Relaxed structures from a DFT study of gaseous TiF4(OMe2); name: (dimethyl ether)tetrafluorotitanium

They can include metastable forms and fragments. An ion may have rearranged or come apart. Learned potentials proposed many of the starting structures.

The neutral form of TiF4(OMe2) (2 C, 4 F, 6 H, 1 O and 1 Ti atoms, singlet), relaxed in ωB97X-D3(BJ):
14
pbc="F F F"
Ti -0.354 -1.704 0.607
F 0.902 -1.767 -0.637
F -0.458 -3.418 0.97
F 0.131 -1.123 2.201
F -2.01 -1.445 0.051
C -0.659 0.904 -1.161
O -0.211 0.505 0.138
C 1.019 1.141 0.497
H -0.771 1.999 -1.19
H 0.065 0.581 -1.929
H -1.63 0.427 -1.334
H 0.893 2.235 0.458
H 1.823 0.832 -0.192
H 1.261 0.833 1.521

The cation of TiF4(OMe2) (2 C, 4 F, 6 H, 1 O and 1 Ti atoms, charge +1, doublet), relaxed in ωB97X-D3(BJ):
14
pbc="F F F"
Ti -0.294 -2.66 0.698
F 0.718 -1.659 1.73
F -1.691 -3.203 1.553
F -0.75 -1.496 -0.559
F 0.611 -3.964 0.018
C -0.612 1.519 -1.342
O -0.385 1.491 0.047
C 0.917 1.408 0.571
H 0.291 1.792 -1.905
H -0.94 0.478 -1.579
H -1.484 2.173 -1.507
H 1.691 1.487 -0.203
H 0.949 0.442 1.126
H 0.978 2.192 1.352

The anion of TiF4(OMe2) (2 C, 4 F, 6 H, 1 O and 1 Ti atoms, charge -1, doublet), relaxed in ωB97X-D3(BJ):
14
pbc="F F F"
Ti -0.34 -1.664 0.879
F 0.49 -1.787 -0.829
F -0.571 -3.408 1.545
F 0.939 -1.081 2.119
F -2.146 -1.236 0.618
C -0.898 0.963 -0.948
O -0.136 0.703 0.219
C 1.228 1.05 0.054
H -0.864 2.042 -1.195
H -0.511 0.372 -1.797
H -1.927 0.651 -0.733
H 1.324 2.134 -0.157
H 1.675 0.466 -0.768
H 1.736 0.797 0.993

The neutral form of TiF3(OMe2) (2 C, 3 F, 6 H, 1 O and 1 Ti atoms, doublet), relaxed in ωB97X-D3(BJ):
13
pbc="F F F"
Ti -1.343 -0.967 1.005
F -2.852 -0.295 0.277
F -0.833 -0.156 2.592
F -0.778 -2.679 0.861
C 0.281 -0.182 -1.476
O 0.111 0.041 -0.074
C 0.964 1.062 0.47
H 0.033 0.734 -2.034
H 1.32 -0.486 -1.681
H -0.403 -0.991 -1.767
H 2.016 0.778 0.312
H 0.748 2.021 -0.027
H 0.736 1.121 1.541

The cation of TiF3(OMe2) (2 C, 3 F, 6 H, 1 O and 1 Ti atoms, charge +1, singlet), relaxed in ωB97X-D3(BJ):
13
pbc="F F F"
Ti -1.212 -0.892 0.991
F -2.725 -0.543 0.26
F -1.063 -0.298 2.595
F -0.81 -2.553 0.827
C 0.227 -0.191 -1.471
O 0.11 0.091 -0.036
C 1.029 1.12 0.47
H 0.009 0.734 -2.022
H 1.244 -0.558 -1.667
H -0.513 -0.966 -1.717
H 2.056 0.771 0.296
H 0.82 2.054 -0.068
H 0.829 1.232 1.543

The anion of TiF3(OMe2) (2 C, 3 F, 6 H, 1 O and 1 Ti atoms, charge -1, singlet), relaxed in ωB97X-D3(BJ):
13
pbc="F F F"
Ti -1.993 -1.569 0.899
F -0.414 -2.265 0.203
F -2.166 0.278 0.738
F -3.286 -2.628 1.694
C 0.527 0.595 -1.507
O 1.499 1.194 -0.666
C 1.291 0.837 0.69
H 0.56 -0.507 -1.44
H -0.494 0.916 -1.23
H 0.748 0.912 -2.538
H 0.292 1.152 1.041
H 1.367 -0.257 0.834
H 2.07 1.342 1.284
